Relaxed surfaces of Ni9GaB8 (Cmcm)

Miller indices refer to the conventional cell with roughly a = 7.1 Å, b = 8.1 Å, c = 10.7 Å. A slab's termination, or an adsorbate's site, needn't be the most stable one. Unless it was free, the lattice is the bulk crystal's, which may come from another functional.

A (001) slab (16 B, 2 Ga and 18 Ni atoms), relaxed in r2SCAN with the first 15 atoms held:
36
Lattice="5.3638 0 0 -0.6931 5.3188 0 0 0 23.2611" pbc="T T F"
Ni 0 0 9.661
B -0.038 2.034 10.209
B 2.648 5.094 10.209
Ni 1.068 3.773 10.53
B 4.026 1.175 10.928
Ni 1.869 1.269 10.884
Ni 3.654 3.301 10.884
B 3.238 1.866 12.333
Ni 0.001 2.074 12.333
B 1.942 3.005 12.333
Ga -0.146 4.839 12.333
Ni 2.615 5.049 12.333
B 4.026 1.175 13.737
Ni 1.869 1.269 13.782
Ni 3.654 3.301 13.782
B 1.457 3.43 6.949
Ga 4.815 0.482 6.96
Ni 2.197 0.298 7.102
B 2.688 2.35 7.102
Ni 4.659 3.102 7.102
B 0.622 4.164 8.253
Ni 1.024 1.998 8.458
Ni 2.822 4.045 8.458
Ni 3.599 1.55 8.851
B 2.017 0.196 9.106
B 4.737 3.294 9.106
Ni 1.075 3.766 14.012
B -0.053 2.058 14.491
B 2.623 5.106 14.491
Ni -0.683 5.31 15.053
Ni 3.544 1.598 15.666
B 2.017 0.268 15.783
B 4.665 3.284 15.783
Ni 1.067 2.114 16.058
Ni 2.712 3.988 16.058
B 0.676 4.117 16.201

A (112) slab (48 B, 6 Ga and 54 Ni atoms), relaxed in r2SCAN with the first 36 atoms held:
108
Lattice="5.3638 0 0 1.3862 15.0777 0 0 0 24.8664" pbc="T T F"
Ni 4.347 0.557 10.759
Ga 1.933 13.523 10.826
Ni 4.296 3.277 10.99
Ni 3.255 11.262 11.043
B 5.412 11.361 11.008
Ni 4.694 13.375 10.976
B 1.348 10.244 11.11
B 6.095 8.586 11.223
Ni 1.761 0.475 11.343
B 2.031 7.47 11.325
Ni 4.188 7.568 11.29
Ni 2.749 5.456 11.358
Ga 5.51 5.307 11.507
Ni 1.71 3.195 11.574
B 5.402 1.823 11.996
Ni 5.04 9.828 12.484
B 4.624 11.868 12.49
B 4.728 14.848 12.506
Ni 2.454 9.245 12.568
Ni 1.388 11.722 12.636
B 3.422 4.013 12.806
B 2.715 6.992 12.824
Ni 3.495 1.761 13.015
B 5.412 13.351 12.99
Ni 0 0 13.051
B 1.338 1.727 13.113
Ni 0.693 7.539 13.051
Ni 3.255 13.317 13.088
B 4.034 8.085 13.278
B 3.328 11.064 13.296
Ni 5.362 3.356 13.467
Ni 4.296 5.833 13.535
B 2.022 0.229 13.597
B 2.125 3.21 13.613
Ni 1.71 5.249 13.619
B 1.348 13.254 14.107
Ga 1.292 2.22 6.955
B 4.79 0.074 7.174
Ni 5.098 4.273 7.158
Ni 4.084 1.983 7.273
B 1.932 13.963 7.307
Ni 2.475 0.019 7.414
Ni 4.939 6.972 7.417
Ga 0.946 8.851 7.372
B 1.629 12.347 7.534
Ni 2.464 4.222 7.695
Ni 3.575 9.216 7.656
B 2.107 10.718 7.661
Ni 5.395 11.074 7.666
Ni 2.389 6.964 7.878
B 0.819 5.597 8.03
Ni 5.671 13.564 8.642
B 3.967 0.523 8.66
B 4.065 3.511 8.658
Ni 3.221 13.034 8.732
B 3.423 10.826 8.815
Ni 0.67 0.318 9
B 4.121 7.785 9.015
B 4.744 2.018 9.219
B 2.025 5.48 9.286
Ni 4.165 5.499 9.263
Ni 2.577 1.979 9.353
Ni 0.716 3.822 9.397
B 4.724 11.814 9.439
Ni 1.436 11.495 9.528
B 4.027 14.815 9.504
B 2.728 3.978 9.821
B 2.802 6.966 9.845
Ni 0.701 7.092 9.751
Ni 2.393 9.026 9.846
Ni 5.016 9.611 9.776
B 0.654 1.935 10.341
Ga 1.199 9.76 14.541
Ni 4.995 11.897 14.547
Ni 4.927 14.593 14.734
Ni 2.6 7.559 14.76
B 4.77 7.614 14.834
Ni 4.05 9.611 14.753
B 0.694 6.497 14.945
Ni 3.521 3.834 14.955
B 5.476 4.856 15.012
Ni 2.383 11.785 15.033
Ni 2.065 1.712 15.068
B 1.435 3.734 15.135
Ga 4.787 1.545 15.29
Ni 2.345 14.536 15.264
B 5.99 13.218 15.786
Ni 4.315 6.006 16.274
Ni 1.899 5.438 16.376
Ni 0.859 8.07 16.42
B 3.884 11.044 16.415
B 4.207 8.042 16.479
Ni 5.335 3.639 16.603
Ni 3.847 13.123 16.749
B 2.565 0.225 16.769
B 1.947 3.291 16.833
B 2.719 7.236 16.8
B 4.883 9.655 16.881
Ni 5.741 11.604 16.904
B 3.444 4.157 16.996
Ni 2.878 9.343 16.976
B 2.338 11.332 17.145
B 1.839 13.031 17.129
Ni 5.892 14.745 17.05
Ni 0.97 1.448 17.206
Ni 3.477 2.079 17.177
B 1.146 9.914 17.314
B 2.533 14.558 17.39

A (010) slab (48 B, 6 Ga and 54 Ni atoms), relaxed in r2SCAN:
108
Lattice="7.0785 0 0 0 10.6855 0 0 0 26.071" pbc="T T F"
Ni 0 5.286 7.194
Ga 0 2.75 7.405
Ni 2.088 1.356 7.748
Ni 4.991 1.356 7.748
Ni 2.067 4.031 7.78
Ni 5.011 4.031 7.78
B 3.539 8.058 7.888
B 3.539 2.697 7.963
B 1.492 5.894 8.323
B 5.587 5.894 8.323
Ni 1.681 8.043 8.34
Ni 5.397 8.043 8.34
B 1.468 10.139 8.374
B 5.611 10.139 8.374
Ni 3.539 6.229 8.549
Ni 3.539 9.907 8.548
B 0 6.732 8.615
B 0 9.338 8.575
Ni 0 0.801 9.093
B 3.539 1.327 9.23
B 3.539 4.039 9.226
Ni 0 4.356 9.472
B 2.024 0.552 9.624
B 5.055 0.552 9.624
B 2.031 4.795 9.668
B 5.048 4.795 9.668
Ni 2.033 2.665 9.808
Ni 5.046 2.665 9.808
B 0 8.031 9.768
Ga 3.539 8.044 10.298
Ni 1.334 6.574 10.404
Ni 5.745 6.574 10.404
B 0 2.579 10.488
Ni 1.339 9.464 10.453
Ni 5.74 9.464 10.453
Ni 3.539 5.397 10.99
Ni 3.539 10.651 11.005
B 0 8.014 11.509
Ni 1.328 1.178 11.59
Ni 5.75 1.178 11.59
Ni 1.354 4.136 11.626
Ni 5.724 4.136 11.626
Ga 3.539 2.643 11.77
B 0 2.654 12.224
B 2.034 5.89 12.393
B 5.045 5.89 12.393
Ni 1.974 7.997 12.369
Ni 5.105 7.997 12.369
B 2.038 10.125 12.387
B 5.041 10.125 12.387
Ni 0 6.208 12.681
Ni 0 9.795 12.722
B 3.539 6.594 12.795
B 3.539 9.404 12.8
B 0 1.251 13.276
B 0 4.061 13.271
Ni 3.539 4.452 13.349
Ni 3.539 0.865 13.39
B 1.506 0.547 13.678
B 5.573 0.547 13.678
Ni 1.565 2.654 13.703
Ni 5.513 2.654 13.703
B 1.502 4.782 13.684
B 5.577 4.782 13.684
B 3.539 7.996 13.847
Ga 0 7.986 14.301
Ni 2.185 9.478 14.445
Ni 4.894 9.478 14.445
Ni 2.211 6.521 14.481
Ni 4.868 6.521 14.481
B 3.539 2.671 14.562
Ni 0 0.054 15.081
Ni 0 5.309 15.066
Ni 2.2 4.121 15.618
Ni 4.878 4.121 15.618
B 3.539 7.922 15.583
Ni 2.206 1.231 15.667
Ni 4.873 1.231 15.667
Ga 0 2.702 15.773
B 3.539 2.688 16.303
Ni 1.507 8.008 16.263
Ni 5.572 8.008 16.263
B 1.516 5.895 16.447
B 5.563 5.895 16.447
B 1.508 10.138 16.403
B 5.57 10.138 16.403
Ni 3.539 9.699 16.599
B 0 6.67 16.841
B 0 9.381 16.845
Ni 3.539 6.144 16.978
Ni 0 0.886 17.522
B 3.539 1.389 17.456
B 3.539 3.996 17.496
Ni 0 4.564 17.523
B 2.047 0.551 17.748
B 5.031 0.551 17.748
Ni 1.858 2.701 17.731
Ni 5.22 2.701 17.731
B 2.071 4.796 17.697
B 5.007 4.796 17.697
B 0 8.04 18.109
B 0 2.716 18.183
Ni 1.451 6.698 18.323
Ni 5.627 6.698 18.323
Ni 1.472 9.373 18.291
Ni 5.606 9.373 18.291
Ga 3.539 8.093 18.666
Ni 3.539 10.628 18.877

A (110) slab (32 B, 4 Ga and 36 Ni atoms), relaxed in r2SCAN with the first 27 atoms held:
72
Lattice="5.3638 0 0 0 10.6855 0 0 0 23.9233" pbc="T T F"
B 1.942 8.014 10.475
Ni 4.669 2.671 10.715
B 4.709 0.547 10.755
B 4.709 4.795 10.755
Ni 3.654 6.565 10.772
Ni 3.654 9.463 10.772
B 1.432 2.671 10.923
Ni 1.068 6.211 11.243
Ni 1.068 9.817 11.243
Ni 2.801 1.222 11.52
Ni 2.801 4.121 11.52
B 0.644 1.267 11.614
B 0.644 4.076 11.614
Ga 5.218 8.014 12.309
Ni 2.615 8.014 12.52
B 2.648 5.89 12.564
B 2.648 10.138 12.564
Ni 4.671 0 12.789
Ni 4.671 5.343 12.789
B 1.329 0.547 13.014
B 1.329 4.795 13.014
Ni 1.363 2.671 13.058
Ga 4.124 2.671 13.269
B 3.333 6.61 13.964
B 3.333 9.419 13.964
Ni 1.176 6.565 14.058
Ni 1.176 9.463 14.058
Ga 0.655 8.014 7.016
Ni 3.555 8.014 7.283
B 3.24 5.712 7.36
B 3.24 10.317 7.36
Ni 5.328 5.571 7.526
Ni 5.328 10.457 7.526
B 1.952 0.606 7.677
B 1.952 4.737 7.677
Ni 2.145 2.671 7.876
Ga 5.09 2.671 7.939
Ni 1.866 6.599 8.718
B 3.952 6.561 8.663
Ni 1.866 9.429 8.718
B 3.952 9.467 8.663
Ni 3.651 0.958 8.986
Ni 3.651 4.385 8.986
B 3.248 8.014 9.336
Ni 1.032 1.169 9.501
Ni 1.032 4.174 9.501
B 5.326 5.905 9.497
B 5.326 10.124 9.497
Ni 5.346 8.014 9.586
B 2.749 2.671 9.795
Ni 2.914 0.884 14.344
Ni 2.914 4.459 14.344
Ni 0.285 1.274 14.731
Ni 0.285 4.069 14.731
B 2.531 8.014 14.681
B 4.59 5.857 14.876
Ni 4.643 8.014 14.9
B 4.59 10.172 14.876
B 2.021 2.671 15.214
B 1.219 8.014 15.861
Ni 2.834 6.484 15.975
Ni 2.834 9.544 15.975
Ni 4.009 2.671 16.136
B 3.993 0.493 16.339
B 3.993 4.849 16.339
Ni 0.377 6.145 16.407
Ni 0.377 9.883 16.407
B 0.726 2.671 16.541
Ni 2.04 1.137 16.599
Ni 2.04 4.206 16.599
B 0.042 1.175 16.863
B 0.042 4.168 16.863

A (021) slab (48 B, 6 Ga and 54 Ni atoms), relaxed in r2SCAN with the first 36 atoms held:
108
Lattice="7.0785 0 0 -3.5392 11.4203 0 0 0 24.9417" pbc="T T F"
Ga 0 5.087 10.761
B 3.539 10.767 10.841
Ni -2.187 9.187 10.923
Ni 2.187 9.187 10.923
Ni 0 7.844 11.023
Ni 2.187 6.5 11.122
Ni 4.892 6.5 11.122
B 3.539 4.92 11.204
Ga 0 10.6 11.285
Ni 0 2.83 11.636
B 3.539 3.236 11.69
B 2.036 2.419 11.818
B 5.043 2.419 11.818
Ni 1.353 0.479 11.946
Ni 5.726 0.479 11.946
B -1.503 7.872 12.499
B 1.503 7.872 12.499
B 3.539 10.158 12.456
Ni 1.98 4.404 12.572
Ni 5.098 4.404 12.572
B 3.539 5.864 12.681
Ni 3.539 1.422 12.908
Ni 0 6.204 12.909
Ni 3.539 8.061 12.908
B 0 8.401 13.135
Ni -1.559 9.861 13.245
Ni 1.559 9.861 13.245
B 2.036 6.393 13.318
B 5.043 6.393 13.318
B 0 4.107 13.361
Ni 1.353 2.366 13.871
Ni 5.726 2.366 13.871
B 2.036 0.426 13.998
B 5.043 0.426 13.998
B 0 11.029 14.127
Ni 0 0.015 14.181
Ga 3.539 6.831 6.995
B 3.539 0.846 7.099
Ni -1.288 10.798 7.308
Ni 1.288 10.798 7.308
Ga 0 0.506 7.356
B 0 6.238 7.397
Ni 3.539 9.402 7.403
Ni -1.316 7.895 7.474
Ni 1.316 7.895 7.474
B 0 4.596 7.814
B 1.574 3.793 8.112
B 5.505 3.793 8.112
Ni 3.539 4.239 8.076
Ni 2.263 1.903 8.172
Ni 4.815 1.903 8.172
B 3.539 0.155 8.74
Ni -1.613 5.753 8.675
Ni 1.613 5.753 8.675
B -2.021 9.329 8.679
B 2.021 9.329 8.679
Ni 0 2.759 8.892
B 0 7.172 8.901
Ni 0 9.481 9.123
Ni 3.539 7.658 9.27
B 3.539 9.83 9.394
B -1.493 7.801 9.538
B 1.493 7.801 9.538
B 3.539 5.535 9.584
Ni -1.93 11.28 9.573
Ni 1.93 11.28 9.573
Ni 2.126 3.787 10.134
Ni 4.953 3.787 10.134
B 1.489 1.849 10.207
B 5.589 1.849 10.207
B 0 1.029 10.313
Ni 3.539 1.464 10.426
Ga 3.539 3.727 14.565
B 0 9.318 14.629
Ni -1.382 7.749 14.72
Ni 1.382 7.749 14.72
Ni -1.314 5.09 14.798
Ni 1.314 5.09 14.798
Ni 3.539 6.297 14.765
B 0 3.519 15.053
Ga 3.539 9.127 15.068
Ni 3.539 1.428 15.305
B 1.472 1.04 15.578
B 5.607 1.04 15.578
Ni -1.424 10.47 15.612
Ni 1.424 10.47 15.612
B 0 1.892 15.714
B 0 8.611 16.238
Ni 1.645 3.104 16.367
Ni 5.434 3.104 16.367
B 0 4.561 16.514
B 2.548 6.5 16.715
B 4.531 6.5 16.715
Ni 0 6.572 16.703
Ni 3.539 4.584 16.847
Ni 3.539 11.395 16.794
B -1.548 5.142 16.897
B 1.548 5.142 16.897
B 3.539 2.533 17.103
Ni -1.773 8.478 17.152
Ni 1.773 8.478 17.152
B 3.539 7.739 17.329
Ni 2.329 0.863 17.367
Ni 4.749 0.863 17.367
B 3.539 9.474 17.595
Ni 0 10.157 17.6
B -1.993 10.397 17.637
B 1.993 10.397 17.637

A (113) slab (64 B, 8 Ga and 72 Ni atoms), relaxed in r2SCAN with the first 58 atoms held:
144
Lattice="5.3638 0 0 2.0793 19.2038 0 0 0 26.6484" pbc="T T F"
Ni 4.989 8.037 10.984
Ni 3.096 13.875 10.989
Ni 5.682 14.463 11.021
B 3.931 1.382 11.18
B 5.421 16.722 11.212
Ni 0.695 1.21 11.296
Ni 2.403 7.842 11.54
B 0.732 6.414 11.684
B 2.635 0.436 11.814
B 4.034 4.301 11.782
Ni 3.442 10.101 11.772
Ga 6.203 9.926 11.889
B 4.719 2.738 11.962
Ni 2.562 2.685 12.052
B 2.724 12.083 12.135
Ni 4.881 12.186 12.12
B 6.788 13.197 12.254
Ni 0.693 4.419 12.362
B 2.041 14.845 12.469
Ni 3.948 15.857 12.603
B 6.106 15.96 12.588
Ni 4.188 6.154 12.671
B 2.031 6.1 12.761
Ga 2.626 18.116 12.834
B 2.715 4.537 12.941
B 4.115 8.403 12.909
B 0.655 2.424 13.039
Ni 5.387 17.941 12.952
Ni 4.347 0.996 13.183
Ni 6.055 7.629 13.427
B 2.819 7.457 13.543
B 3.409 11.32 13.511
Ni 1.761 0.802 13.739
Ni 3.147 13.579 13.702
Ni 5.733 14.168 13.734
Ni 1.386 11.812 13.841
Ni 4.296 3.618 13.943
Ni 2.403 9.455 13.948
Ni 4.989 10.044 13.98
B 5.318 16.167 14.14
B 4.728 12.303 14.171
Ni 2.081 15.994 14.255
Ni 1.71 3.423 14.5
B 5.402 1.995 14.644
Ni 2.749 5.682 14.731
B 5.421 19.086 14.741
Ga 5.51 5.507 14.848
B 4.021 15.22 14.774
B 6.106 17.523 14.922
Ni 3.948 17.47 15.011
B 2.031 7.663 15.095
Ni 4.188 7.766 15.079
B 6.095 8.778 15.214
Ni 0 0 15.321
B 1.348 10.426 15.428
B 5.412 11.541 15.548
Ni 3.495 1.734 15.631
Ni 3.255 11.438 15.563
B 5.542 17.358 7.329
B 4.199 16.429 7.577
Ni 2.118 16.67 7.589
B 2.637 1.121 7.671
Ni 2.573 3.188 7.9
B 4.122 1.949 7.988
Ni 5.04 3.809 7.991
Ni 3.898 18.465 8.024
Ni 6.344 19.016 8.05
Ni 0.735 1.591 8.166
B 4.827 5.74 8.196
Ni 5.632 12.521 8.291
Ni 1.469 5.519 8.519
Ga 1.609 14.433 8.639
B 3.412 4.909 8.684
B 1.304 10.97 8.747
Ni 2.961 12.354 8.726
B 5.541 7.163 8.755
Ni 4.14 14.606 8.797
B 4.77 8.622 8.99
Ni 3.44 7.03 9.073
B 3.455 16.516 9.136
Ni 5.61 16.548 9.196
Ni 1.393 8.922 9.313
B 2.156 17.664 9.276
B 0.629 0.095 9.499
B 4.64 1.192 9.598
B 2.717 10.494 9.582
Ni 4.834 10.537 9.622
Ni 2.549 1.043 9.746
Ga 1.265 3.373 9.865
B 3.384 8.955 9.892
B 4.712 12.883 9.939
Ni 3.985 3.145 10.05
B 1.401 6.887 10.012
Ni 5.053 5.401 10.3
B 4.099 15.729 10.535
B 3.475 11.818 10.57
Ni 1.359 12.003 10.561
Ni 3.832 18.003 10.749
Ni 2.49 5.276 10.814
Ni 6.425 18.578 10.77
Ni 2.096 16.226 10.858
B 1.324 1.673 15.718
Ga 1.899 13.676 15.791
B 3.416 3.968 15.9
Ni 4.71 13.52 15.932
B 1.998 0.093 15.992
B 2.006 17.2 16.06
Ni 5.75 15.803 16.158
Ni 5.386 3.317 16.265
B 2.723 6.894 16.537
Ni 6.014 7.235 16.523
B 2.093 3.008 16.572
Ni 3.12 15.557 16.556
Ni 2.44 9.128 16.652
Ni 5.055 9.762 16.668
Ni 5.658 18.371 16.849
Ni 1.787 5.012 16.981
Ni 4.231 5.572 17.012
Ni 1.41 11.613 17.127
B 4.658 11.806 17.116
B 4.025 7.752 17.337
Ni 2.999 18.157 17.474
Ni 1.957 1.29 17.656
B 3.39 10.76 17.712
B 4.763 14.673 17.716
B 6.687 16.893 17.817
Ga 4.757 1.064 17.913
Ni 3.578 3.275 17.891
B 1.261 3.148 18.114
Ni 3.294 13.126 18.051
B 5.411 13.14 18.084
B 5.529 4.353 18.217
B 5.838 5.974 18.316
Ni 6.75 14.733 18.302
Ni 2.073 7.263 18.423
Ni 4.727 16.511 18.361
B 5.324 7.56 18.514
B 2.709 16.504 18.626
B 3.367 15.017 18.654
Ni 3.93 9.087 18.78
B 1.46 12.707 18.939
Ni 5.155 11.338 18.979
Ga 1.087 9.323 19.229
Ni 2.496 11.155 19.384

A (100) slab (48 B, 6 Ga and 54 Ni atoms), relaxed in r2SCAN with the first 36 atoms held:
108
Lattice="8.0607 0 0 0 10.6855 0 0 0 23.2451" pbc="T T F"
Ni 7.493 1.222 10.529
Ni 7.493 4.121 10.529
Ni 0.567 6.565 10.529
Ni 0.567 9.463 10.529
B 5.402 0.547 10.68
Ni 5.398 2.671 10.736
B 5.402 4.795 10.68
B 2.659 5.89 10.68
Ni 2.663 8.014 10.736
B 2.659 10.138 10.68
B 1.371 0.547 11.213
Ni 1.367 2.671 11.157
B 1.371 4.795 11.213
B 6.689 5.89 11.213
Ni 6.694 8.014 11.157
B 6.689 10.138 11.213
Ni 3.463 1.222 11.363
Ni 3.463 4.121 11.363
Ni 4.598 6.565 11.363
Ni 4.598 9.463 11.363
Ni 0 0 12.716
Ni 5.718 0.868 12.716
B 1.78 1.267 12.716
B 2.829 2.671 12.716
B 4.554 2.671 12.716
Ga 7.333 2.671 12.716
B 1.78 4.076 12.716
Ni 5.718 4.475 12.716
Ni 0 5.343 12.716
Ni 2.343 6.211 12.716
B 6.281 6.61 12.716
Ga 0.728 8.014 12.716
B 3.506 8.014 12.716
B 5.232 8.014 12.716
B 6.281 9.419 12.716
Ni 2.343 9.817 12.716
B 1.419 0.674 7.19
Ni 3.422 1.185 7.183
Ni 3.422 4.158 7.183
B 1.419 4.669 7.19
B 6.641 6.017 7.19
Ni 4.638 6.528 7.183
Ni 4.638 9.5 7.183
B 6.641 10.011 7.19
B 5.442 0.594 7.472
Ni 1.47 2.671 7.495
B 5.442 4.748 7.472
B 2.619 5.937 7.472
Ni 6.591 8.014 7.495
B 2.619 10.091 7.472
Ni 7.521 1.105 7.787
Ni 5.345 2.671 7.756
Ni 7.521 4.238 7.787
Ni 0.54 6.447 7.787
Ni 2.716 8.014 7.756
Ni 0.54 9.581 7.787
B 5.863 1.204 9.121
B 6.865 2.671 9.102
B 5.863 4.139 9.121
B 2.198 6.547 9.121
B 1.195 8.014 9.102
B 2.198 9.481 9.121
Ni 4.03 0 9.235
B 0.505 2.671 9.222
Ga 3.342 2.671 9.185
Ni 4.03 5.343 9.235
Ga 4.719 8.014 9.185
B 7.555 8.014 9.222
Ni 1.693 0.883 9.264
Ni 1.693 4.46 9.264
Ni 6.368 6.225 9.264
Ni 6.368 9.803 9.264
Ni 3.475 1.222 14.051
Ni 1.257 2.671 14.139
Ni 3.475 4.121 14.051
Ni 4.586 6.565 14.051
Ni 6.804 8.014 14.139
Ni 4.586 9.463 14.051
B 1.35 0.564 14.235
B 1.35 4.779 14.235
B 6.711 5.907 14.235
B 6.711 10.122 14.235
Ni 5.483 2.671 14.542
Ni 2.578 8.014 14.542
B 5.413 0.527 14.823
B 5.413 4.815 14.823
B 2.648 5.87 14.823
B 2.648 10.158 14.823
Ni 7.447 1.161 15.085
Ni 7.447 4.182 15.085
Ni 0.613 6.504 15.085
Ni 0.613 9.525 15.085
Ni 1.743 1.131 16.086
B 0.405 2.671 16.1
Ni 1.743 4.212 16.086
Ni 6.318 6.473 16.086
B 7.655 8.014 16.1
Ni 6.318 9.555 16.086
Ni 4.03 0 16.218
Ni 4.03 5.343 16.218
B 5.724 1.303 16.323
Ga 3.56 2.671 16.336
B 5.724 4.04 16.323
B 2.337 6.646 16.323
Ga 4.501 8.014 16.336
B 2.337 9.382 16.323
B 6.733 2.671 16.454
B 1.328 8.014 16.454

A (111) slab (48 B, 6 Ga and 54 Ni atoms), relaxed in r2SCAN with the first 42 atoms held:
108
Lattice="5.3638 0 0 0.6931 11.9361 0 0 0 28.2773" pbc="T T F"
Ni 1.71 2.565 11.691
B 2.715 6.563 11.679
Ni 0.693 7.153 11.721
B 4.034 7.743 11.764
Ni 5.04 11.741 11.752
Ni 2.454 11.848 12.331
B 5.402 1.397 12.525
Ga 1.24 9.759 12.482
B 3.422 3.731 12.602
Ni 4.296 5.687 12.719
Ni 4.001 9.665 12.671
Ni 1.71 5.16 12.983
B 4.719 7.764 13.338
Ni 5.362 3.316 13.436
Ni 2.562 7.682 13.402
Ni 3.495 1.659 13.511
B 1.338 1.658 13.615
B 2.125 3.223 13.622
B 4.034 11.546 13.657
B 0.655 6.737 13.787
Ni 0 0 14.102
B 5.402 5.199 14.418
B 2.022 0.39 14.547
B 3.931 8.713 14.583
B 4.719 10.278 14.589
Ni 2.562 10.277 14.693
Ni 3.495 4.254 14.803
Ni 0.695 8.621 14.768
B 1.338 4.172 14.867
Ni 4.347 6.776 15.222
Ni 2.056 2.271 15.534
Ni 1.761 6.249 15.486
B 2.635 8.205 15.602
Ga 4.817 2.178 15.723
B 0.655 10.539 15.68
Ni 3.603 0.088 15.873
B 2.022 4.193 16.44
Ni 1.016 0.195 16.453
Ni 5.364 4.783 16.483
B 3.341 5.373 16.526
Ni 4.347 9.371 16.513
Ni 1.761 9.478 17.093
Ni 5.173 2.072 7.26
Ga 1.371 0.112 7.645
Ni 2.414 2.295 7.727
B 0.639 3.701 7.775
Ni 3.965 0.054 8.02
B 4.201 6.272 8.076
Ni 5 8.077 8.127
Ni 2.55 7.556 8.405
B 5.279 10.065 8.498
B 2.063 4.051 8.644
Ni 4.162 4.084 8.592
Ni 0.72 5.629 8.646
B 2.798 5.59 8.698
Ni 3.242 9.977 8.74
B 1.314 9.151 8.777
B 4.036 1.961 8.856
Ni 0.706 2.514 9.488
B 0.786 7.594 9.621
B 2.72 2.796 9.739
B 4.71 0.714 9.829
B 4.624 11.05 9.806
Ni 1.336 10.985 9.928
Ni 2.538 0.702 10.005
B 2.038 6.508 10.083
Ni 4.235 6.563 10.14
Ni 5.053 9.135 10.518
Ni 2.733 4.633 10.72
Ni 2.442 8.635 10.721
B 3.29 10.571 10.826
B 0.633 0.966 10.921
Ga 5.511 4.531 10.958
Ni 4.248 2.455 11.111
Ga 0.533 7.401 17.248
B 2.738 1.351 17.344
B 5.392 10.965 17.293
Ni 3.604 3.32 17.485
Ni 3.315 7.313 17.479
Ni 1.014 2.812 17.724
Ni 1.837 5.371 18.087
B 4 5.418 18.134
Ni 4.702 0.966 18.157
Ni 3.495 11.213 18.258
B 1.427 0.839 18.367
B 1.312 11.211 18.389
B 3.305 9.142 18.48
B 5.297 4.406 18.592
Ni 5.327 9.448 18.746
B 4.74 2.847 19.193
B 1.992 9.996 19.389
Ni 2.849 1.805 19.491
B 3.244 6.33 19.493
B 0.741 1.846 19.597
Ni 5.324 6.308 19.57
Ni 1.882 7.856 19.62
B 3.979 7.883 19.56
Ni 3.55 4.357 19.991
B 1.829 5.714 20.14
Ni 1.08 3.893 20.228
Ni 1.293 -0.001 20.28
B 5.393 8.236 20.441
Ni 3.606 9.636 20.508
Ga 4.646 11.765 20.802
Ni 0.865 9.834 20.993
Ni 4.707 2.173 21.051
B 1.441 2.002 21.157
B 2.762 2.965 21.169

A (011) slab (64 B, 8 Ga and 72 Ni atoms), relaxed in r2SCAN with the first 51 atoms held:
144
Lattice="7.0785 0 0 0 13.3849 0 0 0 26.6929" pbc="T T F"
Ni 1.353 5.375 11.115
Ni 5.726 5.375 11.115
Ni 0 0 11.398
Ni 3.539 6.692 11.398
Ni 1.353 8.01 11.681
Ni 5.726 8.01 11.681
Ni 1.559 2.956 11.915
Ni 5.519 2.956 11.915
B 0 9.549 12.047
B 0 11.301 12.056
Ni 3.539 11.676 12.222
B 1.503 12.122 12.163
B 5.575 12.122 12.163
B 0 4.326 12.431
Ga 3.539 9.263 12.426
Ni 2.187 0.634 12.587
Ni 4.892 0.634 12.587
B 3.539 2.448 12.588
Ni 3.539 4.588 12.746
B 2.036 6.304 12.822
B 5.043 6.304 12.822
B 1.503 4.654 13.191
B 5.575 4.654 13.191
Ni 0 6.369 13.268
B 0 8.509 13.425
Ni 1.353 10.324 13.426
Ni 5.726 10.324 13.426
Ga 0 1.694 13.588
B 3.539 6.632 13.582
Ni 0 12.667 13.791
B 2.036 12.221 13.85
B 5.043 12.221 13.85
B 3.539 1.409 13.966
B 3.539 13.041 13.957
Ni 1.98 8.002 14.098
Ni 5.098 8.002 14.098
Ni 2.187 2.948 14.332
Ni 4.892 2.948 14.332
Ni 0 4.265 14.616
Ni 3.539 10.958 14.616
Ni 2.187 5.583 14.899
Ni 4.892 5.583 14.899
Ni 1.98 0.529 15.133
Ni 5.098 0.529 15.133
B 3.539 7.122 15.265
B 3.539 8.874 15.274
Ni 0 9.248 15.44
B 2.036 9.695 15.381
B 5.043 9.695 15.381
B 3.539 1.899 15.649
Ga 0 6.836 15.643
B 0 0.143 7.171
B 3.539 11.416 7.241
Ni 1.182 1.82 7.292
Ni 5.896 1.82 7.292
Ga 0 6.736 7.278
B 3.539 4.464 7.39
B 1.964 3.636 7.469
B 5.114 3.636 7.469
B 3.539 6.152 7.463
Ni 0 4.068 7.585
Ga 0 11.328 7.609
Ni 1.936 12.83 7.666
Ni 5.143 12.83 7.666
Ni 3.539 2.466 7.99
Ni 2.238 7.732 7.995
Ni 4.841 7.732 7.995
Ni 0 9.101 8.293
Ni 2.255 10.43 8.393
Ni 4.823 10.43 8.393
Ni 1.935 5.351 8.584
Ni 5.144 5.351 8.584
B 3.539 0.359 8.695
B 3.539 12.012 8.836
B 2.05 1.138 8.949
B 5.029 1.138 8.949
Ni 0 0.703 9.144
B 3.539 6.642 9.174
B 0 4.896 9.398
Ni 1.402 3.068 9.451
Ni 5.676 3.068 9.451
B 1.505 8.78 9.554
B 5.573 8.78 9.554
Ni 0 7.022 9.692
B 2.053 7.081 9.962
B 5.026 7.081 9.962
Ni 3.539 8.838 10.01
B 3.539 10.952 10.196
Ni 2.223 12.758 10.231
Ni 4.855 12.758 10.231
Ga 3.539 4.15 10.342
B 0 9.117 10.371
Ni 3.539 1.723 10.516
B 1.514 1.246 10.637
B 5.564 1.246 10.637
B 0 2.063 10.809
B 0 3.834 10.769
Ni 1.636 10.392 10.918
Ni 5.443 10.392 10.918
B 0 13.364 15.836
Ni 1.322 11.591 15.86
Ni 5.756 11.591 15.86
Ni 0 2.19 16
B 1.475 3.882 16.082
B 5.604 3.882 16.082
B 2.051 2.26 16.417
B 5.027 2.26 16.417
Ni 3.539 3.928 16.406
B 3.539 6.029 16.605
Ni 2.126 7.859 16.578
Ni 4.953 7.859 16.578
Ga 3.539 12.676 16.787
B 0 4.211 16.922
Ni 3.539 10.269 16.92
B 1.472 9.79 17.082
B 5.607 9.79 17.082
B 0 12.354 17.308
Ni 1.377 0.515 17.444
Ni 5.702 0.515 17.444
Ni 1.593 5.532 17.436
Ni 5.486 5.532 17.436
B 0 10.589 17.422
Ni 3.539 1.905 17.899
Ni 0 8.432 18.004
Ni 1.335 3.106 18.222
Ni 5.743 3.106 18.222
Ni 3.539 6.837 18.438
Ni 1.663 11.528 18.434
Ni 5.415 11.528 18.434
B 1.575 7.285 18.544
B 5.504 7.285 18.544
B 0 4.731 18.608
B 0 6.428 18.631
Ni 2.361 9.107 18.744
Ni 4.718 9.107 18.744
Ga 3.539 4.336 18.801
B 3.539 10.874 18.936
B 2.082 1.417 19.179
B 4.997 1.417 19.179
B 0 12.683 19.163
Ni 3.539 13.061 19.165
Ni 0 1.279 19.45
B 1.535 13.266 19.526
B 5.544 13.266 19.526
